Relaxed structures: In0.25Ga0.75N/Al0.6875Ga0.3125N on GaN(0001)

Each layer is strained to the substrate's lattice, and an alloy is one quasirandom cell.

A superlattice of the two layers (Al18Ga23In7N48), relaxed in r2SCAN:
96
Lattice="6.364 0 0 -3.182 5.5114 0 0 0 31.2129" pbc="T T T"
N 0.021 1.749 0.591
N 1.674 4.641 0.611
N -1.661 4.659 0.584
N 3.176 1.837 0.675
Ga 1.573 0.911 1.326
Ga 4.803 0.927 1.28
Ga 3.203 3.699 1.281
In -0.009 3.674 1.389
N 4.89 0.987 3.219
N 3.297 3.745 3.212
N 1.505 0.874 3.309
N -0.073 3.634 3.508
In 3.198 1.852 4.043
Ga 0.004 1.821 4.069
Ga -1.608 4.609 4.06
In 1.647 4.625 4.107
N -0.005 1.83 6.08
N -1.612 4.6 6.052
N 3.188 1.857 6.179
N 1.609 4.601 6.228
Ga 1.597 0.914 6.737
Ga -0.018 3.688 6.727
Ga 4.767 0.932 6.795
Ga 3.2 3.683 6.817
N 1.688 0.875 8.673
N 4.682 0.888 8.723
N -0.008 3.789 8.684
N 3.189 3.673 8.778
In 0.015 1.846 9.433
Ga 3.175 1.83 9.422
Ga -1.587 4.617 9.385
Ga 1.588 4.609 9.381
N 1.67 4.646 11.346
N -1.662 4.661 11.328
N 3.175 1.83 11.426
N 0.018 1.754 11.525
Ga 3.199 3.696 12.019
Ga 1.59 0.897 12.122
Ga 4.782 0.914 12.08
In -0.01 3.712 12.184
N 4.866 0.961 14.019
N 3.295 3.731 13.968
N 1.513 0.847 14.099
N -0.085 3.624 14.298
Ga 0.002 1.802 14.83
In 3.188 1.846 14.84
Ga -1.617 4.591 14.861
In 1.644 4.598 14.892
N 0.025 1.829 16.836
N -1.619 4.582 16.869
N 3.138 1.851 16.983
N 1.591 4.54 17.016
Al 1.57 0.899 17.487
Ga 4.776 0.917 17.53
Al -0.025 3.651 17.468
Al 3.185 3.666 17.536
N 1.575 0.901 19.381
N -0.021 3.656 19.372
N 3.183 3.664 19.411
N 4.767 0.911 19.466
Al -0.002 1.829 19.976
Al 3.164 1.83 19.977
Al -1.6 4.581 19.974
Al 1.581 4.57 19.969
N 0.002 1.83 21.847
N 3.168 1.867 21.862
N -1.63 4.568 21.855
N 1.616 4.559 21.862
Ga 1.586 0.906 22.496
Ga 4.766 0.911 22.476
Ga -0.01 3.667 22.486
Al 3.179 3.666 22.474
N 1.587 0.91 24.449
N 4.771 0.953 24.429
N -0.04 3.651 24.43
N 3.218 3.652 24.367
Al 0 1.835 25.005
Al 3.177 1.842 24.987
Al -1.6 4.585 25.005
Ga 1.596 4.582 25
N 0.033 1.859 26.887
N 3.146 1.864 26.869
N -1.594 4.589 26.901
N 1.593 4.551 26.941
Al 1.595 0.922 27.467
Ga 4.766 0.929 27.491
Al -0.006 3.671 27.495
Al 3.188 3.667 27.494
N 1.603 0.926 29.351
N 4.768 0.928 29.429
N 0.002 3.676 29.386
N 3.187 3.666 29.376
Al 0.015 1.83 29.942
Al -1.596 4.608 29.932
Al 3.174 1.84 29.98
Al 1.604 4.595 29.951
